Relaxed structures: amorphous Al0.8Ba0.2O0.85N0.37 on GaN

The learned potential PET-MAD made the insulator by melting and quenching. DFT then relaxed each cell, the stacks only partly.

A periodic stack with two interfaces, and hydrogen caps where the channel is cut (Al48Ba12Ga120H18N144O57), relaxed in r2SCAN:
399
Lattice="9.5674 5.5237 0 -9.5674 5.5237 0 0 0 49.8257" pbc="T T T"
Ga 0.019 0.023 0.044
Ga 1.647 8.319 0.038
Ga 4.831 2.81 0.082
Ga -1.58 8.374 0.14
Ga 0.007 5.537 0.245
Ga 3.188 5.588 0.156
N 0.022 1.922 0.469
N -3.198 1.939 0.644
N 3.202 1.898 0.631
N -4.771 4.65 0.561
N -1.598 4.623 0.588
N 0.025 7.392 0.623
N -7.948 4.638 0.662
N 1.584 4.595 0.675
N 4.785 4.651 0.654
N 7.992 4.676 0.727
N -3.152 7.403 0.701
N 3.2 7.421 0.726
Ga -0.001 1.861 2.523
Ga -4.787 4.603 2.526
Ga 3.187 1.841 2.574
Ga -3.196 1.861 2.56
Ga -7.963 4.613 2.59
Ga -1.617 4.591 2.581
Ga 1.601 4.587 2.633
Ga 4.795 4.609 2.602
Ga 7.971 4.622 2.628
Ga -3.189 7.361 2.618
Ga 0.008 7.381 2.623
Ga 3.201 7.386 2.625
N 0 0 3.237
N -4.784 2.762 3.237
N -1.595 2.762 3.237
N 1.595 2.762 3.237
N 4.784 2.762 3.237
N -6.378 5.524 3.237
N -3.189 5.524 3.237
N 0 5.524 3.237
N 3.189 5.524 3.237
N 6.378 5.524 3.237
N -1.595 8.286 3.237
N 1.595 8.286 3.237
Ga 0 0 5.194
Ga -4.784 2.762 5.194
Ga -1.595 2.762 5.194
Ga 1.595 2.762 5.194
Ga 4.784 2.762 5.194
Ga -6.378 5.524 5.194
Ga -3.189 5.524 5.194
Ga 0 5.524 5.194
Ga 3.189 5.524 5.194
Ga 6.378 5.524 5.194
Ga -1.595 8.286 5.194
Ga 1.595 8.286 5.194
N -3.189 1.841 5.835
N 0 1.841 5.835
N 3.189 1.841 5.835
N -7.973 4.603 5.835
N -4.784 4.603 5.835
N -1.595 4.603 5.835
N 1.595 4.603 5.835
N 4.784 4.603 5.835
N 7.973 4.603 5.835
N -3.189 7.365 5.835
N 0 7.365 5.835
N 3.189 7.365 5.835
Ga -3.189 1.841 7.791
Ga 0 1.841 7.791
Ga 3.189 1.841 7.791
Ga -7.973 4.603 7.791
Ga -4.784 4.603 7.791
Ga -1.595 4.603 7.791
Ga 1.595 4.603 7.791
Ga 4.784 4.603 7.791
Ga 7.973 4.603 7.791
Ga -3.189 7.365 7.791
Ga 0 7.365 7.791
Ga 3.189 7.365 7.791
N 0 0 8.432
N -4.784 2.762 8.432
N -1.595 2.762 8.432
N 1.595 2.762 8.432
N 4.784 2.762 8.432
N -6.378 5.524 8.432
N -3.189 5.524 8.432
N 0 5.524 8.432
N 3.189 5.524 8.432
N 6.378 5.524 8.432
N -1.595 8.286 8.432
N 1.595 8.286 8.432
Ga 0 0 10.389
Ga -4.784 2.762 10.389
Ga -1.595 2.762 10.389
Ga 1.595 2.762 10.389
Ga 4.784 2.762 10.389
Ga -6.378 5.524 10.389
Ga -3.189 5.524 10.389
Ga 0 5.524 10.389
Ga 3.189 5.524 10.389
Ga 6.378 5.524 10.389
Ga -1.595 8.286 10.389
Ga 1.595 8.286 10.389
N -3.189 1.841 11.029
N 0 1.841 11.029
N 3.189 1.841 11.029
N -7.973 4.603 11.029
N -4.784 4.603 11.029
N -1.595 4.603 11.029
N 1.595 4.603 11.029
N 4.784 4.603 11.029
N 7.973 4.603 11.029
N -3.189 7.365 11.029
N 0 7.365 11.029
N 3.189 7.365 11.029
H -3.189 1.841 12.049
H 0 1.841 12.049
H 3.189 1.841 12.049
H -7.973 4.603 12.049
H -1.595 4.603 12.049
H 4.784 4.603 12.049
H -3.189 7.365 12.049
H 0 7.365 12.049
H 3.189 7.365 12.049
H -3.189 1.841 16.009
H 0 1.841 16.009
H 3.189 1.841 16.009
H -7.973 4.603 16.009
H -1.595 4.603 16.009
H 4.784 4.603 16.009
H -3.189 7.365 16.009
H 0 7.365 16.009
H 3.189 7.365 16.009
N -3.189 1.841 17.029
N 0 1.841 17.029
N 3.189 1.841 17.029
N -7.973 4.603 17.029
N -4.784 4.603 17.029
N -1.595 4.603 17.029
N 1.595 4.603 17.029
N 4.784 4.603 17.029
N 7.973 4.603 17.029
N -3.189 7.365 17.029
N 0 7.365 17.029
N 3.189 7.365 17.029
Ga 0 0 17.669
Ga -4.784 2.762 17.669
Ga -1.595 2.762 17.669
Ga 1.595 2.762 17.669
Ga 4.784 2.762 17.669
Ga -6.378 5.524 17.669
Ga -3.189 5.524 17.669
Ga 0 5.524 17.669
Ga 3.189 5.524 17.669
Ga 6.378 5.524 17.669
Ga -1.595 8.286 17.669
Ga 1.595 8.286 17.669
N 0 0 19.626
N -4.784 2.762 19.626
N -1.595 2.762 19.626
N 1.595 2.762 19.626
N 4.784 2.762 19.626
N -6.378 5.524 19.626
N -3.189 5.524 19.626
N 0 5.524 19.626
N 3.189 5.524 19.626
N 6.378 5.524 19.626
N -1.595 8.286 19.626
N 1.595 8.286 19.626
Ga -3.189 1.841 20.266
Ga 0 1.841 20.266
Ga 3.189 1.841 20.266
Ga -7.973 4.603 20.266
Ga -4.784 4.603 20.266
Ga -1.595 4.603 20.266
Ga 1.595 4.603 20.266
Ga 4.784 4.603 20.266
Ga 7.973 4.603 20.266
Ga -3.189 7.365 20.266
Ga 0 7.365 20.266
Ga 3.189 7.365 20.266
N -3.189 1.841 22.223
N 0 1.841 22.223
N 3.189 1.841 22.223
N -7.973 4.603 22.223
N -4.784 4.603 22.223
N -1.595 4.603 22.223
N 1.595 4.603 22.223
N 4.784 4.603 22.223
N 7.973 4.603 22.223
N -3.189 7.365 22.223
N 0 7.365 22.223
N 3.189 7.365 22.223
Ga 0 0 22.863
Ga -4.784 2.762 22.863
Ga -1.595 2.762 22.863
Ga 1.595 2.762 22.863
Ga 4.784 2.762 22.863
Ga -6.378 5.524 22.863
Ga -3.189 5.524 22.863
Ga 0 5.524 22.863
Ga 3.189 5.524 22.863
Ga 6.378 5.524 22.863
Ga -1.595 8.286 22.863
Ga 1.595 8.286 22.863
N 0 0 24.82
N -4.784 2.762 24.82
N -1.595 2.762 24.82
N 1.595 2.762 24.82
N 4.784 2.762 24.82
N -6.378 5.524 24.82
N -3.189 5.524 24.82
N 0 5.524 24.82
N 3.189 5.524 24.82
N 6.378 5.524 24.82
N -1.595 8.286 24.82
N 1.595 8.286 24.82
Ga 3.188 7.364 25.432
Ga 0 1.842 25.465
Ga -7.972 4.607 25.468
Ga -4.789 4.601 25.452
Ga -1.599 4.599 25.463
Ga 1.588 4.586 25.459
Ga 4.786 4.6 25.456
Ga -6.384 7.359 25.467
Ga -3.183 7.362 25.494
Ga -0.006 7.358 25.47
Ga 6.38 7.363 25.455
Ga -1.593 10.116 25.489
N -0.018 1.805 27.406
N 1.58 4.516 27.4
N -4.811 4.556 27.382
N -1.621 4.577 27.403
N 4.77 4.576 27.403
N -6.395 7.304 27.396
N 0.003 7.316 27.433
N 3.158 7.331 27.378
N 6.368 7.326 27.382
N 1.575 10.097 27.446
N -3.176 7.33 27.473
N -1.594 10.061 27.463
Ga -1.613 2.729 28.047
Ga -3.237 5.467 28.041
Ga 3.161 5.473 27.959
Ga 4.766 8.233 28.011
Ga -4.807 8.253 28.044
Ga 1.583 8.253 27.968
Ga 1.592 2.667 28.11
Ga -0.006 5.446 28.059
Ga -6.367 5.482 28.099
Ga 6.366 5.475 28.052
Ga 9.538 5.506 28.057
Ga -1.579 8.228 28.175
O 4.604 2.687 29.832
O 2.804 5.656 29.8
O 0.22 0.148 29.939
O -3.324 5.057 29.891
O 6.392 5.614 29.865
N 4.683 8.1 29.923
N -1.634 2.69 29.974
N -6.328 5.409 30.031
N -0.026 5.379 29.979
O -1.281 8.103 30.016
O 1.609 8.256 30.045
N 1.595 2.625 30.072
Al 6.333 7.262 30.436
Al 1.611 4.455 30.548
Al -1.701 4.542 30.585
Al 0.076 7.169 30.597
Al 3.158 7.227 30.565
Al -6.218 7.293 30.646
Al -0.074 1.839 30.655
Al -4.86 4.345 30.674
Al -7.962 4.729 30.68
Ba 6.27 3.647 31.786
O 2.067 4.414 32.187
O 6.18 7.086 32.177
O -8.188 4.933 32.333
N -1.886 4.876 32.322
O 0.473 6.952 32.321
O 3.157 6.961 32.305
O -5.673 7.29 32.28
O -0.544 2.067 32.434
O -4.945 3.856 32.362
Al 4.646 7.706 33.014
Al 1.779 5.806 33.158
Al -0.942 6.183 33.225
Al -2.036 1.235 33.298
Al -1.001 3.672 33.352
O 7.701 5.102 33.614
Ba 1.898 1.619 33.814
Ba -4.06 5.97 33.78
O -1.86 7.542 33.765
N 0.115 4.912 34.102
Ba 0.374 9.205 34.109
O -1.988 2.634 34.478
N 4.975 7.033 34.665
O 2.335 5.938 34.89
Al -3.53 2.682 35.532
Al 1.104 4.799 35.62
Al 3.956 5.869 35.62
O -4.196 4.27 35.725
O 4.512 4.172 35.769
O 1.897 3.219 35.858
O -5.687 6.7 35.855
O -0.008 0.239 35.988
O -7.158 4.326 36.149
Ba 7.127 4.594 36.13
Al 3.547 2.822 36.463
Al -5.559 5.012 36.552
O -3.06 1.923 37.048
Al -8.452 5.008 37.071
O 0.306 5.1 37.103
Ba -0.362 2.553 37.338
O 3.783 6.206 37.449
Al 5.304 6.859 38.159
O 0.226 9.476 38.218
N 3.656 2.8 38.33
N -5.458 5.089 38.382
O 5.802 5.046 38.489
O -8.128 6.208 38.494
Ba 1.187 6.76 38.611
Al 4.049 4.519 38.774
Al -6.378 6.648 38.894
O -1.237 0.793 39.396
Al 0.154 10.759 39.434
Al -5.823 4.314 39.917
Al 6.721 5.714 39.88
N 5.558 7.27 39.942
N 3.3 5.219 40.294
O 0.344 4.693 40.537
O -6.291 5.882 40.702
O 2.963 8.428 40.652
Al 4.074 6.799 40.973
Ba -1.614 3.018 41.103
O 0.226 7.466 41.051
Al 1.973 4.301 41.249
N 6.912 4.557 41.227
N 0.579 10.432 41.209
Ba -3.338 7.569 41.43
O 1.787 2.507 41.64
Al 1.359 8.661 41.562
Al 0.125 5.9 41.846
Al -7.704 6.252 41.761
Al 8.442 4.998 42.203
O -1.498 5.725 42.498
Al 5.853 5.179 42.678
N 1.601 5.338 42.849
N 4.489 6.572 42.839
O -3.339 3.618 42.908
N 7.452 6.367 43.16
O 1.875 8.344 43.257
O -7.819 5.822 43.454
Al -2.673 5.07 43.638
Al 5.893 7.588 43.642
O -0.636 9.43 43.601
N 5.778 3.674 43.655
O -3.979 6.245 43.703
Al 2.777 6.433 43.793
Al 1.169 9.801 44.075
Ba 1.774 2.82 44.32
Al -4.155 7.716 44.677
Al -2.207 9.352 44.656
Al -1.698 1.202 44.968
O -1.957 4.77 45.214
Ba -0.179 6.803 45.292
N -3.294 2.034 45.419
O -0.43 2.317 45.442
O -5.655 7.503 45.617
O 8.031 5.095 45.711
N 2.554 6.204 45.7
N -2.612 7.89 45.685
O 1.53 9.646 45.719
Ba -4.617 4.636 46.142
Al -1.135 3.675 46.356
O 0.207 4.731 46.904
Al 1.944 4.865 47.02
Al 3.034 7.275 47.233
Al 6.159 7.294 47.212
Al -6.109 7.458 47.309
Al -7.961 4.61 47.356
Al 7.973 4.747 47.442
Al -2.991 7.576 47.4
O -2.003 2.974 47.801
O 2.256 3.19 47.796
N 4.593 8.048 47.825
N -6.619 5.775 47.858
N 6.62 5.734 48.011
O -2.992 5.903 47.951
O 1.799 8.44 48.007
O 0.044 10.69 48.035
O -4.605 8.08 48.068
O -1.706 8.578 48.127
O 2.615 5.87 48.275
Ga -4.821 2.785 49.688
Ga -1.651 2.794 49.652
Ga 1.674 2.821 49.692
Ga -6.37 5.577 49.718
Ga -3.182 5.59 49.745
Ga 6.384 5.612 49.808

A periodic stack with two interfaces, and hydrogen caps where the channel is cut (Al48Ba12Ga120H18N144O57), relaxed in r2SCAN:
399
Lattice="9.5674 5.5237 0 -9.5674 5.5237 0 0 0 50.7012" pbc="T T T"
Ga -1.641 2.729 0.086
Ga 1.56 2.797 0.091
Ga 1.585 8.326 0.076
Ga -0.044 11.005 0.148
Ga -3.179 5.564 0.294
N 4.719 4.637 0.547
N 1.5 4.676 0.542
N -4.804 4.619 0.558
N 6.344 7.341 0.637
N 3.181 7.375 0.636
N -1.655 10.034 0.555
N -0.032 1.841 0.691
N 3.154 1.854 0.657
N -7.957 4.639 0.691
N -1.612 4.587 0.67
N -3.237 7.401 0.668
N 0.057 7.419 0.815
Ga 1.59 4.628 2.541
Ga 4.775 4.62 2.512
Ga 7.947 4.587 2.538
Ga 0 1.842 2.625
Ga -7.966 4.606 2.608
Ga -4.807 4.595 2.584
Ga -1.579 4.593 2.637
Ga 6.368 7.349 2.57
Ga -6.378 7.361 2.584
Ga -3.197 7.395 2.629
Ga 3.185 7.357 2.575
Ga 0.01 7.377 2.675
N 0 0 3.237
N -4.784 2.762 3.237
N -1.595 2.762 3.237
N 1.595 2.762 3.237
N 4.784 2.762 3.237
N -6.378 5.524 3.237
N -3.189 5.524 3.237
N 0 5.524 3.237
N 3.189 5.524 3.237
N 6.378 5.524 3.237
N -1.595 8.286 3.237
N 1.595 8.286 3.237
Ga 0 0 5.194
Ga -4.784 2.762 5.194
Ga -1.595 2.762 5.194
Ga 1.595 2.762 5.194
Ga 4.784 2.762 5.194
Ga -6.378 5.524 5.194
Ga -3.189 5.524 5.194
Ga 0 5.524 5.194
Ga 3.189 5.524 5.194
Ga 6.378 5.524 5.194
Ga -1.595 8.286 5.194
Ga 1.595 8.286 5.194
N -3.189 1.841 5.835
N 0 1.841 5.835
N 3.189 1.841 5.835
N -7.973 4.603 5.835
N -4.784 4.603 5.835
N -1.595 4.603 5.835
N 1.595 4.603 5.835
N 4.784 4.603 5.835
N 7.973 4.603 5.835
N -3.189 7.365 5.835
N 0 7.365 5.835
N 3.189 7.365 5.835
Ga -3.189 1.841 7.792
Ga 0 1.841 7.792
Ga 3.189 1.841 7.792
Ga -7.973 4.603 7.792
Ga -4.784 4.603 7.792
Ga -1.595 4.603 7.792
Ga 1.595 4.603 7.792
Ga 4.784 4.603 7.792
Ga 7.973 4.603 7.792
Ga -3.189 7.365 7.792
Ga 0 7.365 7.792
Ga 3.189 7.365 7.792
N 0 0 8.432
N -4.784 2.762 8.432
N -1.595 2.762 8.432
N 1.595 2.762 8.432
N 4.784 2.762 8.432
N -6.378 5.524 8.432
N -3.189 5.524 8.432
N 0 5.524 8.432
N 3.189 5.524 8.432
N 6.378 5.524 8.432
N -1.595 8.286 8.432
N 1.595 8.286 8.432
Ga 0 0 10.389
Ga -4.784 2.762 10.389
Ga -1.595 2.762 10.389
Ga 1.595 2.762 10.389
Ga 4.784 2.762 10.389
Ga -6.378 5.524 10.389
Ga -3.189 5.524 10.389
Ga 0 5.524 10.389
Ga 3.189 5.524 10.389
Ga 6.378 5.524 10.389
Ga -1.595 8.286 10.389
Ga 1.595 8.286 10.389
N -3.189 1.841 11.029
N 0 1.841 11.029
N 3.189 1.841 11.029
N -7.973 4.603 11.029
N -4.784 4.603 11.029
N -1.595 4.603 11.029
N 1.595 4.603 11.029
N 4.784 4.603 11.029
N 7.973 4.603 11.029
N -3.189 7.365 11.029
N 0 7.365 11.029
N 3.189 7.365 11.029
H -3.189 1.841 12.049
H 0 1.841 12.049
H 3.189 1.841 12.049
H -7.973 4.603 12.049
H -1.595 4.603 12.049
H 4.784 4.603 12.049
H -3.189 7.365 12.049
H 0 7.365 12.049
H 3.189 7.365 12.049
H -3.189 1.841 16.009
H 0 1.841 16.009
H 3.189 1.841 16.009
H -7.973 4.603 16.009
H -1.595 4.603 16.009
H 4.784 4.603 16.009
H -3.189 7.365 16.009
H 0 7.365 16.009
H 3.189 7.365 16.009
N -3.189 1.841 17.029
N 0 1.841 17.029
N 3.189 1.841 17.029
N -7.973 4.603 17.029
N -4.784 4.603 17.029
N -1.595 4.603 17.029
N 1.595 4.603 17.029
N 4.784 4.603 17.029
N 7.973 4.603 17.029
N -3.189 7.365 17.029
N 0 7.365 17.029
N 3.189 7.365 17.029
Ga 0 0 17.669
Ga -4.784 2.762 17.669
Ga -1.595 2.762 17.669
Ga 1.595 2.762 17.669
Ga 4.784 2.762 17.669
Ga -6.378 5.524 17.669
Ga -3.189 5.524 17.669
Ga 0 5.524 17.669
Ga 3.189 5.524 17.669
Ga 6.378 5.524 17.669
Ga -1.595 8.286 17.669
Ga 1.595 8.286 17.669
N 0 0 19.626
N -4.784 2.762 19.626
N -1.595 2.762 19.626
N 1.595 2.762 19.626
N 4.784 2.762 19.626
N -6.378 5.524 19.626
N -3.189 5.524 19.626
N 0 5.524 19.626
N 3.189 5.524 19.626
N 6.378 5.524 19.626
N -1.595 8.286 19.626
N 1.595 8.286 19.626
Ga -3.189 1.841 20.266
Ga 0 1.841 20.266
Ga 3.189 1.841 20.266
Ga -7.973 4.603 20.266
Ga -4.784 4.603 20.266
Ga -1.595 4.603 20.266
Ga 1.595 4.603 20.266
Ga 4.784 4.603 20.266
Ga 7.973 4.603 20.266
Ga -3.189 7.365 20.266
Ga 0 7.365 20.266
Ga 3.189 7.365 20.266
N -3.189 1.841 22.223
N 0 1.841 22.223
N 3.189 1.841 22.223
N -7.973 4.603 22.223
N -4.784 4.603 22.223
N -1.595 4.603 22.223
N 1.595 4.603 22.223
N 4.784 4.603 22.223
N 7.973 4.603 22.223
N -3.189 7.365 22.223
N 0 7.365 22.223
N 3.189 7.365 22.223
Ga 0 0 22.863
Ga -4.784 2.762 22.863
Ga -1.595 2.762 22.863
Ga 1.595 2.762 22.863
Ga 4.784 2.762 22.863
Ga -6.378 5.524 22.863
Ga -3.189 5.524 22.863
Ga 0 5.524 22.863
Ga 3.189 5.524 22.863
Ga 6.378 5.524 22.863
Ga -1.595 8.286 22.863
Ga 1.595 8.286 22.863
N 0 0 24.82
N -4.784 2.762 24.82
N -1.595 2.762 24.82
N 1.595 2.762 24.82
N 4.784 2.762 24.82
N -6.378 5.524 24.82
N -3.189 5.524 24.82
N 0 5.524 24.82
N 3.189 5.524 24.82
N 6.378 5.524 24.82
N -1.595 8.286 24.82
N 1.595 8.286 24.82
Ga -0.001 1.852 25.435
Ga -1.6 4.592 25.446
Ga 1.617 4.607 25.425
Ga 7.966 4.631 25.44
Ga -6.373 7.347 25.443
Ga -3.205 7.349 25.435
Ga 0.025 7.365 25.41
Ga -3.195 1.847 25.517
Ga -7.962 4.598 25.482
Ga -4.782 4.582 25.54
Ga 4.777 4.617 25.462
Ga 3.197 7.371 25.537
N 1.644 4.605 27.346
N 0.042 1.866 27.38
N -7.963 4.603 27.436
N -1.566 4.57 27.383
N 4.78 4.626 27.373
N 7.998 4.621 27.442
N -6.342 7.319 27.367
N -3.168 7.347 27.423
N 0.022 7.361 27.37
N -3.138 1.831 27.461
N -4.74 4.566 27.516
N 3.176 7.385 27.493
Ga -1.569 8.286 27.731
Ga 1.672 2.773 27.918
Ga 0.039 5.496 27.881
Ga 0.027 0.047 27.979
Ga -1.557 2.739 28.044
Ga 4.793 2.787 27.977
Ga -6.324 5.51 28.13
Ga -3.142 5.484 28.106
Ga 3.204 5.534 28.121
Ga 6.362 5.518 28.141
Ga 1.582 8.298 28.154
Ga 4.825 8.234 28.393
O 0.125 5.518 29.733
O 1.79 2.817 29.807
O 4.617 2.763 29.761
O 0.26 0.353 29.864
O -1.026 2.913 29.939
O -6.542 5.316 29.944
O 6.212 5.279 29.904
O -2.694 5.478 29.886
N 3.065 5.406 30.084
N 1.227 8.352 30.078
N 4.941 7.874 30.184
Al -8.08 4.687 30.398
Al 0.435 2.01 30.543
Al 3.272 3.552 30.511
Al -1.26 4.657 30.467
Al 1.469 6.402 30.537
Al 4.822 6.108 30.623
Ba -3.453 7.352 31.649
Al 0.375 8.409 31.869
Ba -5.719 3.646 32.089
O 3.647 3.042 32.191
O -1.19 4.552 32.165
N 0.766 6.637 32.216
O 1.205 10.077 32.181
O 0.868 1.952 32.266
O 4.972 5.702 32.339
O -1.266 8.708 32.266
Ba -2.439 1.99 32.437
Al -0.772 5.862 33.218
Al 2.284 2.748 33.383
O -3.77 3.813 33.408
Al 4.515 4.389 33.386
Al -8.745 5.946 33.386
Al 1.874 6.104 33.62
O -2.182 6.605 33.932
O 2.912 7.469 33.852
Al -1.586 9.368 33.887
N 2.698 4.476 34.036
N 8.666 5.614 33.951
N 6.043 3.566 34.264
N 2.17 1.267 34.488
O 0.319 5.737 34.576
Al -3.733 3.911 35.104
O -0.333 8.541 35.099
Al -3.314 7.149 35.161
O -2.306 2.566 35.438
Al -1.301 1.006 35.497
Al 3.024 7.998 35.527
Al -6.264 5.606 35.6
N -4.359 5.629 35.676
N 2.283 9.626 35.79
Al 2.528 4.776 35.929
Al 0.222 6.905 35.884
O 4.762 8.137 35.922
Al 5.888 4.216 36.091
Al 0.524 9.85 36.144
O 2.022 6.631 36.203
O 4.277 4.887 36.299
Al 1.616 1.914 36.439
N 0.175 0.684 36.615
N 6.981 5.672 36.646
Al 6.121 7.321 36.694
N -3.32 8.021 36.846
N 1.583 3.637 36.959
O -6.406 6.617 37.094
O -0.751 6.58 37.255
Al -4.588 6.732 37.61
O -0.527 9.335 37.605
Al 8.498 5.495 37.876
Al -1.696 7.935 37.885
O -3.099 2.711 38.138
Ba -0.351 4.41 38.842
Ba 3.814 4.436 38.791
O -3.703 5.612 38.862
O -5.099 7.584 39.191
Al -3.84 3.913 39.342
N -1.063 0.659 39.509
O -2.144 7.827 39.545
Al -2.591 1.668 39.599
O -5.533 3.612 39.65
Ba -7.173 5.663 39.723
O 5.53 6.166 39.693
Al -3.636 7.171 40.104
O 2.571 6.601 40.537
N -2.614 3.298 40.581
Al 3.362 8.111 40.907
O 1.224 4.131 41.001
Al 8.599 5.556 41.221
Al 2.542 5.122 41.386
Al 5.301 5.894 41.414
O 2.32 9.236 41.74
N 4.181 4.531 41.798
O -8.831 5.836 41.767
O -3.882 7.303 41.854
O 4.698 7.559 42.019
Al -3.068 2.499 42.132
N 7.029 6.205 42.069
O -0.892 9.657 42.42
Al 0.91 9.73 42.664
Al 4.936 3.179 42.819
Ba 0.879 2.521 43.002
Al 7.489 5.064 43.528
O -2.929 3.258 43.668
Ba -2.468 5.853 43.667
O 3.597 2.573 43.777
O 6.2 3.89 43.933
O 1.193 8.807 44.147
Ba -5.495 3.34 44.358
O -7.715 6.167 44.707
N 8.309 6.228 44.708
O -0.655 3.807 44.884
Al -6.152 6.923 45.046
Al -1.95 2.511 45.082
O -4.74 5.822 45.175
Al 0.326 0.452 45.6
Al 1.166 8.441 45.815
N -3.207 2.72 46.43
O 2.776 7.912 46.434
O 3.24 2.401 46.535
Ba 1.07 4.285 46.487
O 0.087 7.2 46.499
O 0.768 10.01 46.609
Ba 5.482 4.146 46.71
O 0.287 1.778 46.758
Ba -3.967 5.002 47.457
Al -3.183 1.841 47.992
Al 3.074 7.553 48.135
Al 3.065 1.884 48.194
Al -8.117 4.688 48.239
Al 0.051 7.426 48.196
Al -0.06 1.754 48.407
N -6.571 5.608 48.648
N 6.308 5.654 48.572
O 2.827 5.892 48.705
O 4.695 8.167 48.795
O -1.569 2.569 48.917
O 1.487 2.633 48.916
O -5.013 8.106 48.861
N 1.48 8.42 48.859
O 0.119 0.102 49.011
N -1.197 6.684 49.259
Ga 6.338 5.495 50.399
Ga 3.128 5.566 50.519
Ga -6.429 5.565 50.557
Ga 4.729 2.792 50.663
Ga -0.142 5.687 50.685
Ga -1.551 8.116 50.689
Ga 4.769 8.251 50.691
